Relaxed structures from a DFT study of SiMe3(NEt2) adsorbed on W(110), with half a layer of O in threefold hollows (2×1)

They can include metastable forms and reference structures, such as a clean host or a free molecule. Learned potentials proposed many of the starting structures, and made any amorphous part.

A slab (C7H19NO8SiW64), relaxed in r2SCAN+rVV10 with the first 32 atoms held:
100
Lattice="10.9511 0 0 -3.6504 10.3248 0 0 0 29" pbc="T T F"
W 0.913 1.291 5
W 3.65 1.291 5
W 6.388 1.291 5
W 9.126 1.291 5
W 0 3.872 5
W 2.738 3.872 5
W 5.476 3.872 5
W 8.213 3.872 5
W -0.913 6.453 5
W 1.825 6.453 5
W 4.563 6.453 5
W 7.301 6.453 5
W -1.825 9.034 5
W 0.913 9.034 5
W 3.65 9.034 5
W 6.388 9.034 5
W 0 0 7.235
W 2.738 0 7.235
W 5.476 0 7.235
W 8.213 0 7.235
W -0.913 2.581 7.235
W 1.825 2.581 7.235
W 4.563 2.581 7.235
W 7.301 2.581 7.235
W -1.825 5.162 7.235
W 0.913 5.162 7.235
W 3.65 5.162 7.235
W 6.388 5.162 7.235
W -2.738 7.744 7.235
W 0 7.744 7.235
W 2.738 7.744 7.235
W 5.476 7.744 7.235
W 0.899 1.303 9.502
W 3.633 1.3 9.459
W 6.379 1.3 9.5
W 9.109 1.304 9.465
W -0.009 3.883 9.501
W 2.72 3.884 9.458
W 5.467 3.881 9.498
W 8.199 3.881 9.465
W -0.922 6.465 9.498
W 1.808 6.47 9.457
W 4.553 6.463 9.499
W 7.283 6.464 9.459
W -1.836 9.044 9.5
W 0.894 9.046 9.462
W 3.641 9.044 9.498
W 6.37 9.045 9.46
W 5.372 0.081 11.666
W 10.847 0.078 11.66
W 1.841 2.556 11.706
W 7.305 2.555 11.714
W 4.458 2.665 11.659
W 9.929 2.654 11.702
W 0.928 5.138 11.706
W 6.405 5.138 11.716
W 3.554 5.248 11.659
W 9.027 5.248 11.656
W 0.013 7.718 11.718
W 5.491 7.717 11.715
W 2.637 7.828 11.664
W 8.114 7.826 11.665
W -0.899 10.297 11.714
W 4.57 10.298 11.708
O 1.34 0.906 12.851
O 6.814 0.905 12.862
O 0.463 3.506 12.861
O 5.891 3.487 12.858
O -0.489 6.064 12.859
O 4.985 6.068 12.859
O -1.408 8.649 12.864
O 4.076 8.648 12.858
H 9.429 2.327 13.986
H 2.567 2.842 14.527
H 9.249 0.05 14.612
H 7.354 10.123 14.677
H -1.319 3.853 14.841
H 7.296 3.182 14.888
H 0.598 5.148 14.934
C 9.412 2.802 15.03
C 6.442 10.167 15.276
H 2.493 1.379 15.505
C 7.986 2.648 15.543
H 7.663 1.607 15.574
C 2.476 2.471 15.552
H 6.269 9.182 15.716
N -0.52 2.257 15.866
C 0.714 4.937 15.998
H 3.363 2.8 16.1
H 1.607 5.466 16.342
C 10.218 0.9 16.364
Si 0.918 3.121 16.363
H 7.906 3.068 16.549
H -0.145 5.367 16.52
H 0.111 0.643 17.008
H 9.327 0.871 17.006
C 1.112 2.897 18.215
H 1.383 1.879 18.499
H 1.91 3.552 18.577
H 0.195 3.162 18.747

A slab (C7H19NO8SiW64), relaxed in r2SCAN+rVV10 with the first 32 atoms held:
100
Lattice="10.9511 0 0 -3.6504 10.3248 0 0 0 29" pbc="T T F"
W 0.913 1.291 5
W 3.65 1.291 5
W 6.388 1.291 5
W 9.126 1.291 5
W 0 3.872 5
W 2.738 3.872 5
W 5.476 3.872 5
W 8.213 3.872 5
W -0.913 6.453 5
W 1.825 6.453 5
W 4.563 6.453 5
W 7.301 6.453 5
W -1.825 9.034 5
W 0.913 9.034 5
W 3.65 9.034 5
W 6.388 9.034 5
W 0 0 7.235
W 2.738 0 7.235
W 5.476 0 7.235
W 8.213 0 7.235
W -0.913 2.581 7.235
W 1.825 2.581 7.235
W 4.563 2.581 7.235
W 7.301 2.581 7.235
W -1.825 5.162 7.235
W 0.913 5.162 7.235
W 3.65 5.162 7.235
W 6.388 5.162 7.235
W -2.738 7.744 7.235
W 0 7.744 7.235
W 2.738 7.744 7.235
W 5.476 7.744 7.235
W 0.899 1.303 9.502
W 3.633 1.3 9.459
W 6.38 1.3 9.501
W 9.109 1.305 9.466
W -0.009 3.883 9.501
W 2.721 3.884 9.458
W 5.468 3.881 9.498
W 8.199 3.881 9.465
W -0.921 6.464 9.498
W 1.808 6.469 9.458
W 4.553 6.463 9.499
W 7.283 6.464 9.459
W -1.836 9.044 9.5
W 0.894 9.046 9.462
W 3.641 9.044 9.499
W 6.37 9.045 9.46
W 5.373 0.081 11.667
W 10.848 0.078 11.659
W 1.842 2.555 11.706
W 7.306 2.555 11.715
W 4.459 2.665 11.66
W 9.931 2.655 11.701
W 0.929 5.138 11.706
W 6.405 5.138 11.716
W 3.555 5.248 11.659
W 9.028 5.249 11.656
W 0.013 7.718 11.718
W 5.491 7.718 11.715
W 2.638 7.828 11.664
W 8.114 7.826 11.666
W -0.898 10.297 11.714
W 4.571 10.298 11.709
O 1.339 0.904 12.85
O 6.815 0.906 12.864
O 0.466 3.506 12.86
O 5.892 3.487 12.859
O -0.488 6.063 12.86
O 4.986 6.068 12.859
O -1.407 8.649 12.864
O 4.076 8.648 12.858
H 9.431 2.367 13.996
H 2.595 2.802 14.505
H 9.178 0.105 14.629
H 7.279 10.135 14.66
H -1.267 3.89 14.843
H 7.331 3.282 14.908
H 0.676 5.137 14.933
C 9.436 2.846 15.039
C 6.379 10.199 15.276
H 2.477 1.323 15.456
C 2.495 2.414 15.524
H 7.659 1.703 15.603
C 8.011 2.735 15.563
H 6.19 9.217 15.715
N -0.505 2.275 15.867
C 0.801 4.921 15.995
H 3.395 2.705 16.073
H 1.714 5.424 16.326
C 10.202 0.924 16.366
Si 0.961 3.099 16.353
H -0.037 5.374 16.531
H 7.948 3.164 16.566
H 0.097 0.64 16.995
H 9.32 0.918 17.02
C 1.173 2.86 18.201
H 1.425 1.833 18.473
H 1.99 3.494 18.556
H 0.271 3.142 18.748

A slab (C7H19NO8SiW64), relaxed in r2SCAN+rVV10 with the first 32 atoms held:
100
Lattice="10.9511 0 0 -3.6504 10.3248 0 0 0 29" pbc="T T F"
W 0.913 1.291 5
W 3.65 1.291 5
W 6.388 1.291 5
W 9.126 1.291 5
W 0 3.872 5
W 2.738 3.872 5
W 5.476 3.872 5
W 8.213 3.872 5
W -0.913 6.453 5
W 1.825 6.453 5
W 4.563 6.453 5
W 7.301 6.453 5
W -1.825 9.034 5
W 0.913 9.034 5
W 3.65 9.034 5
W 6.388 9.034 5
W 0 0 7.235
W 2.738 0 7.235
W 5.476 0 7.235
W 8.213 0 7.235
W -0.913 2.581 7.235
W 1.825 2.581 7.235
W 4.563 2.581 7.235
W 7.301 2.581 7.235
W -1.825 5.162 7.235
W 0.913 5.162 7.235
W 3.65 5.162 7.235
W 6.388 5.162 7.235
W -2.738 7.744 7.235
W 0 7.744 7.235
W 2.738 7.744 7.235
W 5.476 7.744 7.235
W 0.904 1.303 9.498
W 3.634 1.307 9.457
W 6.379 1.3 9.5
W 9.108 1.302 9.459
W -0.011 3.882 9.5
W 2.718 3.885 9.461
W 5.466 3.881 9.497
W 8.195 3.881 9.459
W -0.927 6.468 9.504
W 1.806 6.465 9.46
W 4.554 6.462 9.497
W 7.285 6.465 9.464
W -1.833 9.046 9.501
W 0.895 9.046 9.46
W 3.644 9.043 9.499
W 6.375 9.044 9.464
W 5.38 0.082 11.662
W 10.853 0.088 11.654
W 1.838 2.559 11.718
W 7.317 2.553 11.716
W 4.461 2.666 11.661
W 9.94 2.664 11.666
W 0.923 5.137 11.718
W 6.401 5.131 11.708
W 3.544 5.243 11.659
W 9.025 5.24 11.659
W 0.013 7.72 11.712
W 5.48 7.719 11.709
W 2.632 7.829 11.662
W 8.101 7.81 11.702
W -0.897 10.301 11.709
W 4.58 10.299 11.719
O 4.991 6.065 12.847
O 1.34 0.906 12.858
O 6.81 0.904 12.861
O 0.417 3.488 12.866
O 5.897 3.484 12.856
O -0.495 6.069 12.864
O 4.076 8.644 12.864
O -1.363 8.674 12.866
H 7.302 7.532 13.782
H 8.381 3.515 14.557
H -2.191 7.37 14.785
H 5.074 4.651 14.928
C 7.684 7.503 14.882
H -3.038 9.641 14.873
H 5.229 7.144 15.082
H -0.668 5.73 15.216
C 7.376 8.883 15.446
H 6.31 9.116 15.407
H 6.958 3.111 15.514
N 7.11 6.387 15.549
C 7.979 3.488 15.577
C 4.933 5.185 15.867
C 5.679 6.509 15.851
H 3.866 5.375 16
H 8.578 2.767 16.14
C -1.046 5.715 16.24
Si 8.12 5.184 16.349
H 7.703 8.941 16.487
H 5.253 4.535 16.683
H -0.873 6.698 16.685
H -0.444 4.992 16.797
H 5.533 7.028 16.81
C 7.648 5.122 18.162
H 6.62 4.808 18.343
H 7.784 6.102 18.625
H 8.3 4.417 18.685

A slab (C7H19NO8SiW64), relaxed in r2SCAN+rVV10 with the first 32 atoms held:
100
Lattice="10.9511 0 0 -3.6504 10.3248 0 0 0 29" pbc="T T F"
W 0.913 1.291 5
W 3.65 1.291 5
W 6.388 1.291 5
W 9.126 1.291 5
W 0 3.872 5
W 2.738 3.872 5
W 5.476 3.872 5
W 8.213 3.872 5
W -0.913 6.453 5
W 1.825 6.453 5
W 4.563 6.453 5
W 7.301 6.453 5
W -1.825 9.034 5
W 0.913 9.034 5
W 3.65 9.034 5
W 6.388 9.034 5
W 0 0 7.235
W 2.738 0 7.235
W 5.476 0 7.235
W 8.213 0 7.235
W -0.913 2.581 7.235
W 1.825 2.581 7.235
W 4.563 2.581 7.235
W 7.301 2.581 7.235
W -1.825 5.162 7.235
W 0.913 5.162 7.235
W 3.65 5.162 7.235
W 6.388 5.162 7.235
W -2.738 7.744 7.235
W 0 7.744 7.235
W 2.738 7.744 7.235
W 5.476 7.744 7.235
W 0.901 1.302 9.502
W 3.632 1.301 9.458
W 6.378 1.299 9.495
W 9.106 1.303 9.462
W -0.008 3.883 9.499
W 2.72 3.883 9.462
W 5.47 3.879 9.501
W 8.193 3.884 9.464
W -0.922 6.463 9.498
W 1.808 6.465 9.461
W 4.554 6.462 9.5
W 7.282 6.465 9.46
W -1.836 9.044 9.501
W 0.892 9.043 9.457
W 3.642 9.043 9.498
W 6.371 9.046 9.461
W 5.371 0.079 11.65
W 10.855 0.081 11.665
W 1.846 2.556 11.718
W 7.328 2.566 11.744
W 4.466 2.667 11.663
W 9.946 2.664 11.656
W 0.929 5.137 11.718
W 6.403 5.14 11.72
W 3.553 5.246 11.664
W 9.027 5.258 11.657
W 0.014 7.718 11.717
W 5.492 7.719 11.717
W 2.638 7.827 11.662
W 8.115 7.829 11.669
W -0.898 10.299 11.715
W 4.575 10.296 11.709
O 6.801 0.885 12.841
O 1.346 0.907 12.864
O 0.427 3.486 12.865
O 5.884 3.494 12.868
O -0.485 6.067 12.862
O 4.987 6.071 12.864
O -1.4 8.651 12.864
O 4.076 8.65 12.861
H 8.336 2.585 13.796
H 10.385 1.525 14.439
H 2.06 9.814 14.765
C 8.182 2.533 14.942
H 6.404 10.189 14.89
H 8.558 4.647 15.022
H 7.107 2.675 15.074
C 9.973 0.901 15.239
H -0.937 3.679 15.23
H 5.386 1.146 15.276
N 8.562 1.242 15.393
H 4.625 8.429 15.353
C 8.953 3.733 15.475
C 5.751 0.174 15.615
Si 7.476 0.229 16.334
H 0.92 0.826 16.257
C 4.537 8.832 16.365
H 1.408 10.132 16.378
C -0.119 1.074 16.488
H 8.843 3.808 16.559
H 5.514 8.773 16.848
H -0.157 2.1 16.856
H 3.859 8.177 16.919
H 10.497 0.414 17.291
H 6.927 1.937 18.049
C 7.349 0.928 18.068
H 8.324 0.989 18.554
H 6.697 0.314 18.695

The free adsorbate (C7H19NSi), relaxed in r2SCAN+rVV10:
28
C7H19NSi
Si -0.876 -0.782 0.278
C -1.066 -0.081 2.008
H -1.442 0.945 1.976
H -0.111 -0.063 2.539
H -1.77 -0.668 2.605
C -2.577 -0.818 -0.505
H -3.227 -1.499 0.051
H -3.064 0.159 -0.503
H -2.531 -1.168 -1.539
C -0.21 -2.526 0.389
H -0.13 -2.987 -0.598
H -0.889 -3.14 0.986
H 0.772 -2.575 0.862
C 0.465 2.646 -0.515
C -0.186 1.451 -1.208
N 0.204 0.146 -0.703
C 1.6 -0.218 -0.9
C 2.512 0.012 0.305
H 0.281 2.62 0.561
H 1.545 2.657 -0.673
H 0.065 3.582 -0.913
H -1.273 1.54 -1.12
H 0.033 1.505 -2.285
H 1.663 -1.274 -1.184
H 1.979 0.348 -1.759
H 3.54 -0.279 0.073
H 2.512 1.056 0.616
H 2.182 -0.586 1.157

A slab (C7H19NO8SiW64), relaxed in rev-vdW-DF2 with the first 32 atoms held:
100
Lattice="10.9873 0 0 -3.6624 10.3589 0 0 0 29.0957" pbc="T T F"
W 0.916 1.295 5.017
W 3.662 1.295 5.017
W 6.409 1.295 5.017
W 9.156 1.295 5.017
W 0 3.885 5.017
W 2.747 3.885 5.017
W 5.494 3.885 5.017
W 8.24 3.885 5.017
W -0.916 6.474 5.017
W 1.831 6.474 5.017
W 4.578 6.474 5.017
W 7.325 6.474 5.017
W -1.831 9.064 5.017
W 0.916 9.064 5.017
W 3.662 9.064 5.017
W 6.409 9.064 5.017
W 0 0 7.259
W 2.747 0 7.259
W 5.494 0 7.259
W 8.24 0 7.259
W -0.916 2.59 7.259
W 1.831 2.59 7.259
W 4.578 2.59 7.259
W 7.325 2.59 7.259
W -1.831 5.179 7.259
W 0.916 5.179 7.259
W 3.662 5.179 7.259
W 6.409 5.179 7.259
W -2.747 7.77 7.259
W 0 7.77 7.259
W 2.747 7.77 7.259
W 5.494 7.77 7.259
W 0.904 1.307 9.53
W 3.643 1.307 9.488
W 6.399 1.305 9.526
W 9.136 1.309 9.489
W -0.01 3.895 9.528
W 2.729 3.897 9.491
W 5.486 3.892 9.53
W 8.22 3.898 9.492
W -0.926 6.485 9.527
W 1.813 6.488 9.49
W 4.567 6.483 9.528
W 7.306 6.488 9.487
W -1.843 9.075 9.53
W 0.895 9.076 9.488
W 3.653 9.073 9.526
W 6.391 9.077 9.488
W 5.386 0.087 11.692
W 10.885 0.09 11.7
W 1.844 2.568 11.75
W 4.475 2.68 11.701
W 9.971 2.679 11.697
W 0.925 5.158 11.75
W 6.419 5.162 11.748
W 3.56 5.27 11.701
W 9.052 5.282 11.691
W 5.504 7.749 11.746
W 2.642 7.858 11.7
W 8.138 7.862 11.706
W 4.584 10.336 11.737
W 7.341 2.575 11.77
W 0.008 7.749 11.75
W -0.906 10.338 11.751
O 1.344 0.913 12.911
O 6.835 0.895 12.902
O 0.43 3.5 12.906
O 5.909 3.513 12.908
O -0.485 6.091 12.907
O 5.006 6.094 12.906
O -1.404 8.683 12.91
O 4.093 8.682 12.904
H 8.406 2.686 13.945
H 9.933 0.956 14.569
H 4.99 1.266 14.7
C 8.274 2.729 15.097
H -1.581 4.575 15.123
H 5.345 9.901 15.084
H 7.318 3.256 15.235
H 3.006 9.009 15.205
C 9.343 0.542 15.41
H -0.578 3.142 15.386
N 8.173 1.399 15.603
C 9.43 3.587 15.609
C 5.171 1.596 15.734
H 5.188 2.696 15.736
H 4.311 1.279 16.346
C 2.995 9.313 16.263
Si 6.727 0.818 16.438
H -3.528 10.121 16.373
C 10.253 0.388 16.632
H 9.343 3.728 16.697
H 2.063 8.94 16.714
H 3.83 8.806 16.77
H -0.368 1.36 16.988
H 6.056 10.259 17.461
C 6.839 1.295 18.258
H 6.902 2.388 18.373
H 7.726 0.858 18.739
H 5.95 0.952 18.811

A slab (C7H19NO8SiW64), relaxed in vdW-DF2 with the first 32 atoms held:
100
Lattice="11.2424 0 0 -3.7475 10.5994 0 0 0 29.7714" pbc="T T F"
W 0.937 1.325 5.133
W 3.747 1.325 5.133
W 6.558 1.325 5.133
W 9.369 1.325 5.133
W 0 3.975 5.133
W 2.811 3.975 5.133
W 5.622 3.975 5.133
W 8.431 3.975 5.133
W -0.937 6.625 5.133
W 1.873 6.625 5.133
W 4.684 6.625 5.133
W 7.495 6.625 5.133
W -1.874 9.274 5.133
W 0.937 9.274 5.133
W 3.747 9.274 5.133
W 6.558 9.274 5.133
W 0 0 7.428
W 2.811 0 7.428
W 5.622 0 7.428
W 8.431 0 7.428
W -0.937 2.65 7.428
W 1.873 2.65 7.428
W 4.684 2.65 7.428
W 7.495 2.65 7.428
W -1.874 5.299 7.428
W 0.937 5.299 7.428
W 3.747 5.299 7.428
W 6.558 5.299 7.428
W -2.811 7.95 7.428
W 0 7.95 7.428
W 2.811 7.95 7.428
W 5.622 7.95 7.428
W 3.728 1.337 9.712
W 9.35 1.339 9.709
W 2.792 3.987 9.713
W 8.412 3.989 9.71
W 1.855 6.639 9.712
W 7.475 6.638 9.71
W 0.917 9.287 9.712
W 6.54 9.287 9.71
W 0.928 1.336 9.755
W 6.55 1.335 9.751
W -0.007 3.985 9.753
W 5.614 3.984 9.754
W -0.945 6.636 9.753
W 4.676 6.634 9.754
W -1.882 9.285 9.755
W 3.74 9.283 9.752
W 5.502 0.088 11.972
W 11.127 0.091 11.971
W 1.904 2.619 12.028
W 7.523 2.621 12.026
W 4.568 2.741 11.976
W 10.189 2.74 11.972
W 0.965 5.268 12.029
W 6.587 5.27 12.027
W 3.633 5.39 11.977
W 9.253 5.398 11.969
W 0.028 7.918 12.031
W 5.65 7.919 12.025
W 2.693 8.04 11.975
W 8.316 8.042 11.979
W -0.908 10.569 12.031
W 4.71 10.567 12.014
O 1.377 0.922 13.188
O 7.005 0.916 13.18
O 0.444 3.571 13.185
O 6.063 3.574 13.185
O -0.497 6.219 13.187
O 5.125 6.222 13.185
O -1.435 8.872 13.189
O 4.191 8.873 13.182
H 8.9 2.68 14.545
H 10.358 0.83 15.028
H 5.552 1.625 15.247
H 5.626 10.044 15.475
H 3.161 9.292 15.552
C 8.797 2.684 15.662
C 9.767 0.398 15.844
H -1.234 4.481 15.804
H 7.878 3.238 15.862
H -0.291 3.003 15.963
N 8.639 1.313 16.132
C 10.001 3.471 16.225
C 5.659 1.712 16.329
H 5.694 2.776 16.578
C 3.202 9.508 16.622
H -3.467 10.06 16.717
H 4.758 1.3 16.796
C 10.707 0.115 17.038
Si 7.168 0.756 16.953
H 4.007 8.905 17.053
H 2.265 9.166 17.073
H 9.932 3.544 17.313
H -0.105 1.037 17.432
H 6.423 10.216 17.848
C 7.318 1.048 18.823
H 7.481 2.107 19.042
H 8.155 0.489 19.251
H 6.407 0.738 19.345
